Relaxed crystal structures

ZnP3Cl2 (P2), relaxed in r2SCAN:
{"group": "P2", "cell": {"a": 5.623, "b": 9.796, "c": 11.53, "beta": 99.04}, "sites": [["Zn", "1a", 0, 0, 0], ["Zn", "1a", 0, 0.5002, 0], ["Zn", "1c", 0.5, 0.2498, 0], ["Zn", "1c", 0.5, 0.7504, 0], ["Cl", "2e", 0.7878, 0.1249, 0.117], ["Cl", "2e", 0.7875, 0.6253, 0.1169], ["Cl", "2e", 0.2879, 0.3751, 0.1168], ["Cl", "2e", 0.2874, 0.8751, 0.1171], ["P", "2e", 0.8504, 0.016, 0.5538], ["P", "2e", 0.8508, 0.3494, 0.554], ["P", "2e", 0.8504, 0.6824, 0.5539], ["P", "2e", 0.3506, 0.1828, 0.5539], ["P", "2e", 0.3507, 0.5158, 0.554], ["P", "2e", 0.3503, 0.8492, 0.5538]]}

ZnP2I (P21/c), relaxed in r2SCAN:
{"group": "P2_1/c", "cell": {"a": 11.941, "b": 4.668, "c": 7.668, "beta": 104.08}, "sites": [["Zn", "4e", 0.3069, 0.4815, 0.4629], ["P", "4e", 0.3779, 0.7913, 0.7239], ["P", "4e", 0.4626, 0.126, 0.5951], ["I", "4e", 0.1472, 0.1119, 0.3932]]}

ZnP2Cl (P21/c), relaxed in r2SCAN:
{"group": "P2_1/c", "cell": {"a": 10.135, "b": 4.76, "c": 7.522, "beta": 104.32}, "sites": [["Zn", "4e", 0.2762, 0.4793, 0.4623], ["P", "4e", 0.3559, 0.7897, 0.7211], ["P", "4e", 0.4566, 0.1235, 0.5966], ["Cl", "4e", 0.1213, 0.157, 0.3895]]}

ZnAlP3 (Pnn2), relaxed in r2SCAN:
{"group": "Pnn2", "cell": {"a": 14.709, "b": 5.199, "c": 5.268}, "sites": [["Zn", "4c", 0.8121, 0.8944, 0.3875], ["Al", "2a", 0, 0, 0.9709], ["Al", "2b", 0, 0.5, 0.5125], ["P", "4c", 0.8252, 0.5537, 0.0574], ["P", "4c", 0.898, 0.7485, 0.7448], ["P", "4c", 0.9065, 0.2464, 0.2442]]}

Si (Pnna), relaxed in r2SCAN:
{"group": "Pnna", "cell": {"a": 14.895, "b": 5.24, "c": 5.289}, "sites": [["Si", "4c", 0.25, 0, 0.0256], ["Si", "4d", 0.1506, 0.25, 0.25], ["Si", "4d", 0.8393, 0.25, 0.25], ["Si", "8e", 0.068, 0.0793, 0.5847]]}

Si (P42/ncm), relaxed in r2SCAN:
{"group": "P4_2/ncm", "origin": 2, "cell": {"a": 5.2, "c": 9.247}, "sites": [["Si", "4b", 0.75, 0.25, 0.75], ["Si", "8i", 0.0865, 0.0865, 0.1076]]}

ZnP3Br2 (I-42d), relaxed in r2SCAN:
{"group": "I-42d", "cell": {"a": 12.527, "c": 20.471}, "sites": [["Zn", "16e", 0.0922, 0.1225, 0.0665], ["Br", "8d", 0.2017, 0.25, 0.125], ["Br", "8c", 0, 0, 0.1386], ["Br", "16e", 0.2238, 0.028, 0.0015], ["P", "16e", 0.0683, 0.0546, 0.5379], ["P", "16e", 0.7236, 0.318, 0.0913], ["P", "16e", 0.5997, 0.3052, 0.1664]]}

LiZn4P11 (F-43m), relaxed in r2SCAN:
{"group": "F-43m", "cell": {"a": 10.459}, "sites": [["Li", "4c", 0.25, 0.25, 0.25], ["Zn", "16e", 0.6576, 0.6576, 0.6576], ["P", "16e", 0.1211, 0.1211, 0.1211], ["P", "24f", 0.2466, 0, 0], ["P", "4b", 0.5, 0.5, 0.5]]}
